Relaxed structures: AlAs0.4375P0.5625/GaAs0.5625P0.4375 on GaAs0.5625P0.4375(001)

Each layer is strained to the substrate's lattice, and an alloy is one quasirandom cell.

Bulk AlAs0.4375P0.5625, strained in its (001) plane (16 Al, 7 As and 9 P atoms), relaxed in r2SCAN+rVV10:
32
Lattice="7.8588 0 0 0 7.8588 0 0 0 11.0815" pbc="T T T"
Al 3.939 3.977 0.731
Al 3.978 7.811 0.695
Al 7.811 7.857 0.741
Al 7.851 3.932 0.776
P 1.98 3.945 2.102
P 5.88 3.944 2.102
As 1.98 7.845 2.104
P 5.878 7.844 2.105
Al 5.846 1.967 3.42
Al 2.013 2.007 3.474
Al 1.968 5.853 3.519
Al 5.891 5.891 3.465
P 3.951 1.971 4.838
As 7.838 1.971 4.835
P 3.95 5.887 4.836
P 7.837 5.887 4.833
Al 3.98 3.932 6.184
Al 7.808 3.977 6.229
Al 7.815 7.811 6.219
Al 3.973 7.856 6.175
As 1.979 3.945 7.591
P 5.879 3.944 7.596
As 1.979 7.843 7.59
P 5.879 7.844 7.594
Al 5.891 1.97 8.922
Al 1.966 1.964 9.004
Al 2.012 5.894 9.049
Al 5.847 5.888 8.968
As 3.954 1.973 10.403
As 7.834 1.974 10.402
P 3.953 5.886 10.401
As 7.835 5.885 10.4

A superlattice of the two layers (24 Al, 24 As, 24 Ga and 24 P atoms), relaxed in r2SCAN:
96
Lattice="7.8588 0 0 0 7.8588 0 0 0 33.2729" pbc="T T T"
Al 3.938 3.977 0.725
Al 3.968 7.811 0.699
Al 7.819 7.857 0.745
Al 7.852 3.932 0.77
P 1.98 3.945 2.096
P 5.88 3.944 2.094
As 1.979 7.846 2.112
P 5.878 7.844 2.099
Al 5.848 1.968 3.417
Al 2.013 2.009 3.473
Al 1.967 5.852 3.517
Al 5.891 5.891 3.46
P 3.953 1.973 4.834
As 7.838 1.972 4.833
P 3.951 5.887 4.833
P 7.837 5.886 4.831
Al 3.979 3.932 6.182
Al 7.808 3.977 6.226
Al 7.815 7.811 6.216
Al 3.972 7.856 6.172
As 1.979 3.945 7.588
P 5.879 3.944 7.592
As 1.979 7.844 7.587
P 5.879 7.844 7.59
Al 5.891 1.971 8.917
Al 1.966 1.965 8.999
Al 2.013 5.894 9.044
Al 5.848 5.888 8.962
As 3.954 1.974 10.396
As 7.833 1.975 10.394
P 3.955 5.885 10.395
As 7.836 5.885 10.392
Al 3.94 3.976 11.806
Al 3.98 7.812 11.766
Al 7.808 7.857 11.811
Al 7.851 3.933 11.851
P 1.98 3.945 13.176
P 5.88 3.944 13.18
As 1.979 7.845 13.161
P 5.879 7.844 13.182
Al 2.014 1.998 14.535
Al 5.847 1.967 14.498
Al 5.891 5.891 14.543
Al 1.967 5.864 14.579
P 3.942 1.963 15.9
As 7.848 1.962 15.899
P 3.941 5.895 15.897
P 7.847 5.896 15.897
Ga 3.94 3.931 17.224
Ga 7.851 3.98 17.272
Ga 7.818 7.809 17.3
Ga 3.967 7.855 17.255
As 1.981 3.945 18.676
As 5.88 3.942 18.676
As 1.978 7.843 18.677
P 5.878 7.841 18.656
Ga 5.891 1.916 20.021
Ga 1.966 1.963 20.085
Ga 2.018 5.896 20.133
Ga 5.845 5.938 20.068
As 3.953 1.958 21.484
As 7.834 1.956 21.483
P 3.956 5.903 21.484
As 7.837 5.902 21.481
Ga 7.804 3.931 22.908
Ga 3.983 3.98 22.862
Ga 3.975 7.81 22.872
Ga 7.811 7.856 22.92
As 1.979 3.945 24.27
P 5.878 3.944 24.273
As 1.979 7.845 24.268
P 5.878 7.845 24.273
Ga 5.847 1.964 25.59
Ga 5.89 5.895 25.636
Ga 2.017 1.957 25.673
Ga 1.965 5.904 25.718
P 3.956 1.955 27.012
As 7.838 1.956 27.013
P 3.951 5.903 27.012
P 7.835 5.904 27.012
Ga 3.941 3.931 28.325
Ga 7.849 3.981 28.373
Ga 7.805 7.808 28.416
Ga 3.98 7.856 28.368
As 1.981 3.945 29.772
As 5.88 3.942 29.778
As 1.978 7.844 29.773
P 5.878 7.842 29.79
Ga 5.891 1.927 31.141
Ga 1.966 1.963 31.183
Ga 2.016 5.896 31.23
Ga 5.845 5.928 31.188
As 3.942 1.966 32.599
As 7.844 1.966 32.597
P 3.944 5.894 32.597
As 7.847 5.892 32.595
